Relaxed structures from a DFT study of these cases:
- C on O's site with added F near the interface of amorphous Al2O3 on amorphous InGaZnO4
- C on O's site near the interface of amorphous Al2O3 on amorphous InGaZnO4

They can include metastable forms and reference structures, such as a clean host or a free molecule. Learned potentials proposed many of the starting structures, and made any amorphous part.

A periodic cell (Al52CGa20In20O157Zn20, charge +4), relaxed in HSE06:
270
Lattice="11 0 0 0 11 0 0 0 25.6374" pbc="T T T"
O 0.218 9.909 0.246
Ga 8.298 3.74 0.272
O 7.533 9.451 0.265
In 2.565 3.914 0.508
Zn 6.879 0.224 0.665
Zn 3.492 0.574 0.655
O 5.675 7.208 0.732
Ga 5.658 5.277 1.013
In 9.375 9.05 1.038
O 8.987 5.287 1.121
In 10.941 6.12 1.104
In 3.506 7.449 1.091
O 5.783 3.181 1.166
O 1.356 7.713 1.154
O 3.817 5.348 1.34
O 9.098 2.63 1.537
Zn 0.001 2.896 1.638
O 0.391 0.955 1.745
O 3.074 2.193 1.742
O 3.252 9.971 1.722
Zn 1.41 9.644 1.813
O 0.902 4.5 2.236
O 5.8 0.261 2.408
O 9.747 7.525 2.521
O 8.768 10.522 2.503
Ga 5.655 2.094 2.566
O 6.357 5.481 2.778
Zn 8.505 5.793 2.931
Ga 10.333 0.272 3.049
O 4.176 7.75 3.05
Zn 8.725 2.823 3.363
Ga 2.807 2.04 3.529
O 0.426 9.744 3.547
In 4.231 9.902 3.515
O 7.045 2.121 3.813
In 6.066 7.34 3.849
Zn 4.892 4.685 3.863
O 1.174 6.737 3.934
Ga 10.845 7.967 3.934
O 4.561 2.668 3.981
Ga 1.391 4.875 4
In 7.341 10.946 4.118
O 9.367 4.366 4.312
O 9.97 1.416 4.435
O 1.552 2.962 4.436
O 3.017 0.496 4.549
O 5.994 9.367 4.495
Zn 3.036 7.083 4.554
O 3.175 5.085 4.65
O 7.918 6.806 4.674
Zn 1.633 10.17 5.043
O 3.063 8.913 5.227
Zn 10.755 3.119 5.348
O 6.132 4.333 5.425
Ga 5.866 2.495 5.492
O 8.648 10.052 5.519
O 5.072 6.879 5.66
O 10.52 8.075 5.766
In 8.143 4.934 5.856
O 6.793 1.017 6.01
O 0.758 4.761 5.957
In 8.42 8.124 6.26
In 9.817 0.505 6.405
In 2.688 3.971 6.484
Zn 3.135 0.924 6.592
In 4.594 8.589 6.644
Zn 0.03 6.301 6.731
O 0.711 10.581 6.693
O 4.432 2.529 6.806
Zn 5.467 5.463 6.943
O 9.977 2.513 7.064
O 9.1 6.29 7.218
Ga 0.348 8.912 7.343
O 4.484 10.59 7.306
O 1.965 2.304 7.531
O 6.792 8.652 7.474
O 7.472 4.09 7.621
O 1.345 7.446 7.625
In 6.66 10.793 7.654
O 3.668 5.243 7.766
O 8.639 0.362 8.169
In 8.169 2.414 8.529
Ga 4.555 2.191 8.649
In 0.283 2.962 8.696
O 4.033 8.292 8.655
O 10.105 9.032 8.686
O 6.061 5.963 8.85
O 6.246 1.592 8.916
Zn 8.331 5.389 8.892
Zn 2.299 7.185 9.221
Ga 4.28 10.024 9.233
Ga 4.45 5.276 9.431
O 3.648 0.758 9.471
In 6.549 7.899 9.505
O 9.41 3.764 9.628
O 0.084 1.167 9.719
O 6.12 10.018 9.729
Zn 1.834 0.674 9.937
O 4.329 3.484 9.973
O 1.493 4.006 10.027
In 9.578 10.843 10.006
O 8.47 6.968 10.11
Ga 10.112 7.861 10.15
O 0.587 6.854 10.451
O 1.755 9.72 10.496
O 3.471 6.343 10.56
O 8.233 1.349 10.712
Zn 6.372 0.724 10.788
Ga 2.836 3.252 11.067
O 3.809 9.309 11.137
O 9.783 9.29 11.31
C 2.535 9.376 11.404
O 6.097 7.364 11.497
In 9.016 3.018 11.638
O 2.261 1.599 11.721
In 0.903 5.233 11.68
Ga 4.355 7.373 11.815
Zn 7.864 6.606 12.075
O 5.262 1.223 12.307
O 10.864 3.377 12.413
O 8.159 4.738 12.442
O 2.777 4.382 12.483
Zn 3.612 0.635 12.905
O 10.28 0.443 13.003
Ga 0.835 1.401 12.956
Ga 9.92 9.401 13.171
O 8.453 8.013 13.294
O 3.482 7.492 13.356
Ga 2.232 9.007 13.372
O 0.247 5.64 13.626
O 0.497 8.413 13.626
Ga 6.12 1.98 13.723
O 7.941 2.239 13.665
O 2.051 10.99 13.796
O 5.896 3.821 13.901
Zn 4.034 4.384 13.875
Al 7.759 4.166 14.068
Al 10.978 3.984 14.224
O 6.448 10.26 14.254
O 0.91 2.465 14.401
Ga 7.229 8.666 14.449
Al 0.484 6.996 14.706
In 9.31 1.035 14.913
O 9.377 9.923 14.883
O 9.359 3.822 14.979
O 7.472 5.662 15.061
O 3.126 9.21 15.076
O 4.154 5.744 15.343
Al 3.735 7.536 15.261
O 5.317 1.499 15.366
O 5.736 7.645 15.354
O 1.999 6.778 15.527
O 3.15 3.485 15.679
Al 2.116 10.502 15.693
Al 6.185 10.994 15.801
Al 5.846 5.78 15.856
O 10.195 7.264 15.871
O 0.73 4.318 15.993
Al 1.37 2.555 16.121
Al 2.434 5.122 16.081
Al 8.605 6.509 16.181
O 7.793 0.475 16.33
O 2.324 1.099 16.311
O 8.045 8.281 16.299
Al 9.892 9.017 16.332
O 0.581 9.761 16.308
Al 4.619 2.804 16.43
O 10.514 1.923 16.543
O 5.758 4.152 16.736
Al 9.674 3.546 16.787
O 5.514 9.797 16.893
Al 6.398 8.204 17.053
O 8.894 5.154 17.282
O 3.953 7.696 17.332
O 8.018 2.874 17.406
O 6.673 6.381 17.442
O 2.768 10.236 17.64
Al 7.213 4.405 17.717
O 2.492 5.272 17.834
Al 7.865 1.219 17.909
Al 4.177 9.337 17.919
O 4.309 2.027 17.952
O 1.556 2.648 18.042
Al 1.045 9.656 18.022
Al 2.661 1.133 18.161
O 10.122 9.148 18.335
Al 2.729 6.916 18.381
O 10.336 3.55 18.532
O 1.362 8.018 18.535
O 6.449 0.562 18.709
Al 10.89 1.819 18.666
Al 1.153 4.349 18.675
O 0.889 0.238 18.809
O 9.328 0.849 18.8
O 6.709 8.498 18.787
O 0.119 5.788 18.875
Al 9.457 5.097 19.233
Al 10.71 7.466 19.247
Al 7.203 6.804 19.256
O 8.953 6.903 19.318
O 7.441 4.821 19.417
Al 5.106 1.562 19.513
Al 9.462 10.301 19.619
O 4.524 9.378 19.682
O 3.348 0.927 19.876
Al 6.353 9.995 19.852
O 3.433 6.766 19.982
O 0.47 1.927 20.436
O 1.875 4.274 20.359
O 5.924 6.43 20.437
O 5.968 2.848 20.485
O 7.994 10.174 20.509
Al 0.968 0.203 20.709
Al 4.82 7.802 20.793
O 5.549 0.396 20.925
Al 6.125 4.659 20.86
O 9.762 4.755 20.947
O 2.086 9.788 20.858
O 0.121 7.512 20.97
O 10.464 10.313 21.021
Al 3.753 10.532 20.969
Al 2.931 5.505 21.108
Al 1.284 3.021 21.484
O 6.173 8.841 21.491
O 4.353 4.605 21.701
Al 6.584 1.7 21.843
Al 0.036 5.821 21.817
Al 1.661 8.195 21.783
O 3.587 8.224 22.057
O 1.787 6.301 22.184
Al 7.586 9.649 22.153
O 8.249 2.369 22.255
O 7.181 4.872 22.344
Al 8.876 4.219 22.403
O 0.957 0.476 22.516
O 2.66 2.461 22.514
O 0.399 3.98 22.635
Al 10.593 10.237 22.845
O 3.839 10.949 22.774
Al 4.111 3.366 22.944
O 6.993 0.132 23.031
O 9.052 9.089 22.986
O 9.766 5.962 23.088
O 5.579 2.398 23.15
Al 2.423 0.852 23.305
O 0.754 8.87 23.278
Al 6.574 5.773 23.741
O 5.024 6.471 23.727
Al 4.122 7.929 23.684
Al 5.335 10.843 23.734
Al 9.256 7.476 23.763
Al 8.666 1.708 23.861
O 9.978 0.535 24.174
O 9.308 3.546 24.215
O 7.57 7.176 24.228
Al 0.099 3.91 24.33
O 5.34 9.146 24.269
O 4.03 3.453 24.711
O 2.809 8.081 24.822
O 2.097 0.519 24.961
Al 5.688 2.614 25.029
Al 1.014 8.411 25.013
O 6.688 4.614 25.126
O 5.171 0.795 25.248
O 7.475 1.956 25.176
O 1.005 5.109 25.229
O 10.255 7.656 25.225
Al 6.508 8.209 25.217
O 0.588 2.569 25.362
Al 0.394 0.739 25.491

A periodic cell (Al52Ga20In20O158Zn20), relaxed in r2SCAN:
270
Lattice="11 0 0 0 11 0 0 0 25.6374" pbc="T T T"
O 7.585 9.501 0.222
O 0.29 9.933 0.246
Ga 8.316 3.769 0.308
In 2.587 3.95 0.522
Zn 6.959 0.27 0.718
Zn 3.554 0.562 0.696
O 5.726 7.203 0.667
In 9.426 9.108 1.047
Ga 5.703 5.31 1.069
O 9.019 5.311 1.148
In 3.588 7.53 1.077
O 1.409 7.74 1.137
O 5.828 3.227 1.184
In 10.993 6.153 1.193
O 3.851 5.398 1.326
O 9.095 2.642 1.566
Zn 10.994 2.902 1.648
O 3.353 9.829 1.584
O 3.11 2.22 1.698
O 0.42 0.981 1.753
Zn 1.483 9.666 1.849
O 0.965 4.451 2.216
O 5.799 0.32 2.345
O 8.79 10.627 2.446
O 9.71 7.564 2.509
Ga 5.707 2.137 2.599
O 6.413 5.543 2.833
Zn 8.492 5.849 2.974
Ga 10.369 0.305 3.091
O 4.316 7.718 3.058
Zn 8.788 2.863 3.429
Ga 2.809 2.043 3.495
O 0.419 9.75 3.501
In 4.292 9.896 3.477
O 1.107 6.717 3.701
O 7.105 2.128 3.831
Zn 4.949 4.738 3.925
O 4.561 2.693 3.981
Ga 1.379 4.879 4.005
Ga 10.795 7.984 3.957
In 6.123 7.379 4.146
O 2.923 0.366 4.154
In 7.409 10.986 4.159
O 9.455 4.422 4.307
Zn 2.952 7.108 4.312
O 6.086 9.431 4.394
O 10.046 1.476 4.469
O 1.611 2.989 4.487
O 3.196 5.17 4.593
O 8.035 6.864 4.81
Zn 1.637 10.2 5.038
O 2.995 8.858 5.094
O 6.177 4.314 5.437
Zn 10.843 3.156 5.489
O 8.817 10.093 5.455
Ga 5.759 2.492 5.552
O 10.686 8.117 5.75
O 0.81 4.901 5.928
In 8.284 5.015 5.908
O 5.127 6.939 5.921
O 6.628 0.956 6.001
In 9.862 0.532 6.497
In 2.714 4.008 6.465
In 8.717 8.242 6.532
O 0.895 10.76 6.742
O 4.291 2.512 6.809
Zn 0.288 6.538 6.778
In 3.921 8.302 6.902
O 9.901 2.575 7.104
Zn 5.648 5.434 7.079
Zn 2.742 0.81 7.276
O 9.342 6.277 7.323
O 4.175 10.387 7.377
O 1.739 2.501 7.548
O 1.77 7.686 7.529
O 7.443 4.23 7.633
O 7.025 8.704 7.618
In 6.397 10.738 7.654
O 3.777 5.215 7.755
Ga 0.842 9.27 7.882
O 8.514 0.371 8.142
In 8.092 2.45 8.486
O 10.118 9.04 8.527
Ga 4.483 2.354 8.683
O 6.157 1.702 8.823
In 0.23 3.069 8.903
Zn 8.344 5.458 8.939
O 4.25 8.208 8.973
O 6.08 5.948 9.053
O 3.45 0.93 9.312
O 1.928 9.688 9.355
Ga 4.395 5.335 9.49
Zn 2.258 7.577 9.51
In 6.417 8.006 9.53
Ga 4.008 10.041 9.483
O 9.319 3.794 9.644
O 10.981 1.143 9.703
O 5.969 10.188 9.71
In 9.393 10.896 10.027
Zn 1.688 0.467 10.101
O 4.269 3.55 10.073
O 0.49 6.85 10.123
O 8.41 7.025 10.111
Ga 10.035 7.903 10.052
O 1.471 4.077 10.243
O 3.426 6.35 10.626
Zn 6.216 0.837 10.739
O 8.083 1.421 10.669
Ga 2.795 3.209 11.225
O 9.709 9.29 11.266
O 3.819 9.686 11.39
In 8.914 3.045 11.642
O 6.024 7.728 11.591
O 2.181 1.507 11.717
In 1.404 5.738 11.68
Ga 4.093 7.806 11.763
Zn 7.834 6.651 11.995
O 5.08 1.439 12.174
O 2.222 7.714 12.198
O 10.759 3.061 12.427
O 8.145 4.817 12.446
Zn 3.625 0.224 12.555
O 2.862 4.407 12.613
O 10.091 0.385 12.934
Ga 0.682 1.358 12.893
Ga 9.58 9.377 13.2
O 8.112 8.075 13.299
O 0.206 5.528 13.448
Ga 1.859 9.009 13.358
Zn 4.347 5.16 13.519
O 4.525 7.253 13.516
Ga 5.89 2.181 13.609
O 7.762 2.292 13.601
Ga 6.273 8.344 13.678
O 0.148 8.368 13.662
O 1.876 10.838 13.695
O 5.872 4.015 13.87
O 6.007 10.115 14.026
Al 10.984 3.868 14.074
Al 7.739 4.191 14.061
O 0.943 2.375 14.378
Al 0.413 6.857 14.574
In 9.227 1.092 14.851
O 9.363 3.708 14.909
O 3.027 9.062 14.924
O 9.364 9.988 14.947
O 7.5 5.619 15.143
O 2.02 6.648 15.24
O 5.246 1.52 15.251
Al 3.78 7.47 15.3
O 4.169 5.679 15.513
O 5.801 7.61 15.517
Al 2.079 10.407 15.618
Al 6.069 10.934 15.556
O 3.067 3.402 15.811
O 10.248 7.134 15.834
O 0.653 4.265 15.957
Al 2.437 5.051 16.007
Al 5.87 5.751 15.969
Al 1.424 2.505 16.079
O 7.632 0.493 16.174
Al 8.635 6.501 16.225
Al 9.914 8.925 16.232
O 2.296 0.985 16.273
O 0.602 9.635 16.325
Al 4.6 2.781 16.394
O 10.543 1.874 16.557
O 8.272 8.224 16.585
Al 9.789 3.555 16.723
O 5.791 4.075 16.782
O 5.53 9.813 16.836
Al 6.588 8.307 16.994
O 8.953 5.118 17.299
O 3.851 7.689 17.282
O 8.095 2.822 17.361
O 6.715 6.327 17.509
Al 7.279 4.333 17.715
O 2.79 10.172 17.65
Al 7.85 1.152 17.788
O 2.42 5.272 17.776
O 4.333 1.933 17.909
Al 4.224 9.293 17.886
O 1.579 2.59 18.028
Al 1.053 9.596 18.045
Al 2.671 1.062 18.121
Al 2.723 6.876 18.375
O 10.378 3.523 18.529
O 10.205 9.103 18.468
Al 10.892 1.77 18.58
O 1.383 7.969 18.595
O 6.489 0.525 18.715
O 9.317 0.776 18.717
Al 1.158 4.301 18.661
O 0.907 0.204 18.802
O 6.701 8.501 18.779
O 0.139 5.758 18.967
Al 9.473 5.05 19.25
Al 7.22 6.797 19.224
Al 10.709 7.454 19.292
O 7.494 4.728 19.433
O 8.959 6.857 19.386
Al 5.122 1.522 19.483
Al 9.48 10.282 19.628
O 4.539 9.346 19.672
Al 6.376 9.985 19.843
O 3.355 0.896 19.873
O 3.489 6.711 19.95
O 1.926 4.224 20.337
O 0.466 1.916 20.418
O 5.968 6.397 20.423
O 5.978 2.806 20.479
O 8.01 10.155 20.524
Al 0.982 0.206 20.698
Al 6.171 4.625 20.833
Al 4.853 7.77 20.77
O 5.558 0.361 20.92
O 2.082 9.774 20.862
O 9.788 4.705 20.976
O 0.108 7.514 21.025
Al 3.763 10.496 20.962
Al 2.965 5.466 21.08
O 10.462 10.356 21.053
Al 1.308 2.99 21.471
O 6.199 8.799 21.498
O 4.391 4.58 21.674
Al 6.598 1.666 21.837
Al 0.061 5.798 21.818
Al 1.672 8.188 21.788
O 3.611 8.222 22.024
O 1.825 6.283 22.149
Al 7.606 9.622 22.16
O 8.269 2.343 22.262
O 7.203 4.852 22.345
Al 8.881 4.188 22.411
O 0.996 0.489 22.522
O 2.707 2.449 22.498
O 0.471 3.975 22.647
O 3.863 10.925 22.779
Al 4.147 3.366 22.938
Al 10.619 10.253 22.859
O 7.003 0.111 23.028
O 9.082 9.089 23
O 5.615 2.398 23.149
O 9.81 5.948 23.113
Al 2.466 0.855 23.313
O 0.784 8.882 23.285
O 5.042 6.443 23.64
Al 4.158 7.911 23.65
Al 6.6 5.773 23.736
Al 9.302 7.474 23.775
Al 5.354 10.835 23.756
Al 8.701 1.717 23.883
O 10.008 0.541 24.19
O 9.329 3.548 24.213
O 7.601 7.184 24.204
Al 0.12 3.949 24.338
O 5.368 9.13 24.261
O 4.063 3.477 24.704
O 2.836 8.054 24.769
O 2.152 0.557 24.978
Al 5.711 2.629 25.043
Al 1.056 8.414 25.023
O 6.726 4.631 25.129
O 5.196 0.812 25.242
O 7.501 1.963 25.187
O 1.013 5.157 25.238
O 10.288 7.676 25.237
Al 6.572 8.239 25.211
O 0.596 2.592 25.359
Al 0.447 0.76 25.513

A periodic cell (Al52CFGa20In20O157Zn20, charge -1), relaxed in r2SCAN:
271
Lattice="11 0 0 0 11 0 0 0 25.6374" pbc="T T T"
O 7.581 9.473 0.219
O 0.295 9.916 0.232
Ga 8.294 3.765 0.318
In 2.563 3.947 0.472
Zn 6.96 0.253 0.665
Zn 3.567 0.54 0.68
O 5.704 7.179 0.654
Ga 5.688 5.29 1.078
O 8.946 5.343 1.11
In 3.567 7.495 1.077
O 1.386 7.713 1.13
In 9.423 9.086 1.054
O 5.855 3.219 1.169
In 10.936 6.143 1.176
O 3.833 5.376 1.289
O 3.363 9.784 1.541
O 3.093 2.215 1.612
O 9.095 2.666 1.586
Zn 10.998 2.894 1.647
O 0.413 0.971 1.734
Zn 1.488 9.64 1.839
O 0.926 4.485 2.176
O 5.821 0.279 2.314
O 8.814 10.6 2.439
O 9.681 7.546 2.538
Ga 5.816 2.107 2.571
O 6.38 5.53 2.855
Zn 8.454 5.818 2.992
Ga 10.388 0.284 3.088
O 4.275 7.677 3.084
Ga 2.853 2.028 3.407
In 4.301 9.859 3.432
Zn 8.865 2.857 3.494
O 0.437 9.728 3.499
O 1.093 6.722 3.735
O 7.186 2.047 3.803
O 4.603 2.657 3.882
O 2.919 0.333 4.035
Zn 4.988 4.672 3.994
Ga 1.349 4.865 3.973
Ga 10.775 7.987 3.979
In 7.392 10.9 4.12
O 9.37 4.52 4.248
O 1.622 2.984 4.316
Zn 2.905 7.114 4.348
In 6.038 7.292 4.26
O 6.051 9.354 4.393
O 10.106 1.454 4.469
O 3.205 5.162 4.574
O 7.943 6.837 4.934
Zn 1.661 10.265 5.043
O 3.006 8.88 5.139
O 8.791 10.034 5.426
Ga 5.691 2.39 5.519
O 6.191 4.184 5.499
Zn 0.12 2.912 5.637
O 10.646 8.084 5.78
O 6.527 0.828 5.916
O 0.838 4.857 5.88
In 8.275 4.926 5.956
O 5.051 6.815 6.072
In 2.776 4.008 6.399
In 9.764 0.518 6.473
In 8.654 8.197 6.544
O 4.145 2.319 6.611
Zn 0.252 6.465 6.733
O 0.768 10.704 6.681
In 3.929 8.346 6.922
O 9.694 2.612 7.003
O 1.466 2.461 7.133
Zn 2.758 0.932 7.341
Zn 5.651 5.439 7.38
O 9.367 6.247 7.363
O 1.724 7.597 7.539
O 4.112 10.433 7.56
O 6.998 8.738 7.67
In 6.327 10.791 7.682
O 7.391 4.386 7.772
Ga 0.774 9.214 7.803
O 4.004 4.555 7.99
O 8.424 0.382 8.111
In 8.053 2.512 8.504
Ga 4.466 2.781 8.563
O 10.088 9 8.601
O 6.065 1.828 8.678
In 0.221 2.982 8.779
O 4.281 8.127 8.941
Zn 8.477 5.482 9.029
O 1.935 9.712 9.173
O 3.236 1.483 9.263
O 6.028 6.048 9.309
O 10.947 1.054 9.521
Zn 2.247 7.459 9.455
Ga 3.947 9.937 9.491
O 9.394 3.761 9.62
In 6.424 8.105 9.616
O 5.93 10.277 9.754
O 1.661 3.892 9.924
In 9.345 10.872 9.954
Zn 1.651 0.387 10.093
Ga 10.022 7.879 10.136
O 8.361 7.053 10.213
Ga 4.699 5.305 10.34
O 4.603 3.473 10.36
O 0.499 6.878 10.362
Zn 6.121 1.123 10.593
O 8.069 1.447 10.6
O 3.163 6.361 10.735
Ga 2.893 2.865 10.969
O 9.8 9.351 11.313
C 3.709 9.494 11.431
In 1.282 5.285 11.548
O 2.104 1.342 11.684
In 9.143 2.867 11.676
F 2.115 9.482 11.676
Ga 4.257 7.588 11.89
O 6.121 8.267 11.9
Zn 7.43 6.364 11.97
O 5.324 5.898 12.052
O 10.898 3.752 12.168
O 5.258 1.408 12.293
O 2.811 4.053 12.417
O 8.104 4.601 12.367
Zn 4.735 10.6 12.678
O 10.121 1.156 12.82
Ga 0.959 1.262 13.083
Ga 9.755 8.932 13.117
Zn 4.222 4.848 13.331
O 8.325 7.75 13.305
O 3.259 7.507 13.462
Ga 2.123 9.039 13.534
O 0.439 8.203 13.574
Ga 5.947 2.215 13.748
O 0.754 5.539 13.736
Ga 6.671 8.468 13.713
O 7.789 2.302 13.805
Al 0.053 3.966 13.905
Al 7.873 4.154 14.048
O 6.176 10.221 14.047
O 1.513 10.758 14.015
O 5.882 4.038 14.139
O 1.014 2.575 14.358
O 9.486 9.973 14.594
In 9.307 1.1 14.799
O 9.531 3.869 14.839
Al 0.573 6.889 14.775
O 7.55 5.606 15.053
O 5.717 7.593 15.17
O 3.095 9.241 15.203
O 4.08 5.699 15.257
Al 3.686 7.516 15.312
O 5.314 1.504 15.379
Al 5.821 5.481 15.561
Al 6.173 10.959 15.66
O 1.987 6.81 15.788
O 10.166 7.216 15.758
Al 1.942 10.459 15.761
O 3.066 3.417 15.862
Al 9.803 8.992 16.05
Al 1.396 2.543 16.125
Al 2.476 5.075 16.11
O 7.808 0.35 16.204
Al 8.556 6.541 16.207
O 2.263 1.034 16.355
O 0.708 4.281 16.39
O 8.142 8.333 16.372
O 0.432 9.693 16.428
O 10.533 1.893 16.456
Al 4.567 2.76 16.466
Al 9.849 3.6 16.69
O 5.711 4.112 16.793
O 5.509 9.774 16.772
Al 6.443 8.187 16.894
O 8.051 2.828 17.221
O 8.948 5.128 17.239
O 6.768 6.378 17.326
O 4.023 7.673 17.304
Al 7.265 4.36 17.613
O 2.707 10.169 17.721
Al 7.891 1.174 17.771
Al 4.189 9.334 17.848
O 2.606 5.232 17.883
O 4.286 1.929 17.971
O 1.533 2.556 18.131
Al 0.958 9.578 18.136
Al 2.619 1.063 18.201
Al 2.769 6.899 18.335
O 10.284 3.489 18.542
Al 1.135 4.335 18.512
O 6.482 0.536 18.647
O 1.388 7.944 18.576
O 10.195 9.091 18.63
Al 10.88 1.803 18.715
O 6.689 8.491 18.695
O 9.312 0.818 18.762
O 0.853 0.206 18.88
O 0.103 5.753 18.873
Al 7.198 6.797 19.136
Al 9.45 5.037 19.214
O 7.45 4.732 19.339
O 8.932 6.836 19.339
Al 10.692 7.428 19.285
Al 5.119 1.504 19.5
O 4.538 9.361 19.638
Al 9.475 10.315 19.68
Al 6.373 9.966 19.78
O 3.329 0.881 19.93
O 3.464 6.77 19.962
O 1.85 4.272 20.309
O 5.947 6.391 20.341
O 0.423 1.912 20.507
O 5.991 2.795 20.466
O 7.98 10.16 20.508
Al 4.848 7.767 20.744
Al 0.959 0.2 20.763
Al 6.156 4.624 20.773
O 5.575 0.344 20.89
O 2.041 9.749 20.859
O 9.765 4.715 20.951
Al 2.942 5.474 21.029
O 0.103 7.466 21.014
Al 3.741 10.447 20.972
O 10.415 10.396 21.126
Al 1.306 3.037 21.454
O 6.2 8.769 21.466
O 4.372 4.571 21.611
Al 6.601 1.654 21.826
Al 0.065 5.776 21.816
Al 1.658 8.165 21.779
O 3.621 8.283 22.011
Al 7.586 9.611 22.139
O 1.843 6.286 22.155
O 8.267 2.339 22.255
O 7.182 4.856 22.298
Al 8.864 4.198 22.39
O 2.689 2.465 22.487
O 1.008 0.443 22.574
O 0.457 3.998 22.639
O 3.867 10.941 22.772
Al 4.145 3.376 22.901
Al 10.602 10.236 22.903
O 6.987 0.097 23.013
O 9.05 9.075 23.006
O 5.612 2.404 23.124
O 9.791 5.938 23.1
Al 2.476 0.874 23.318
O 0.753 8.839 23.283
O 5.021 6.437 23.586
Al 4.145 7.909 23.633
Al 6.573 5.757 23.705
Al 5.35 10.825 23.746
Al 9.277 7.459 23.769
Al 8.713 1.733 23.879
O 9.996 0.535 24.206
O 9.314 3.549 24.202
O 7.577 7.158 24.195
Al 0.096 3.953 24.328
O 5.361 9.119 24.256
O 4.059 3.482 24.669
O 2.826 8.031 24.759
O 2.16 0.558 24.979
Al 5.714 2.649 25.015
Al 1.046 8.385 25.017
O 6.69 4.603 25.088
O 5.203 0.816 25.222
O 7.504 1.955 25.176
O 0.984 5.169 25.213
O 10.26 7.665 25.237
Al 6.561 8.217 25.207
O 0.59 2.592 25.338
Al 0.453 0.753 25.508
